Relaxed crystal structures

Y3Ru (Pnma), relaxed in PBEsol:
{"group": "Pnma", "cell": {"a": 7.239, "b": 9.078, "c": 6.254}, "sites": [["Y", "4c", 0.0421, 0.25, 0.1329], ["Y", "8d", 0.1764, 0.0647, 0.6682], ["Ru", "4c", 0.3844, 0.25, 0.9615]]}
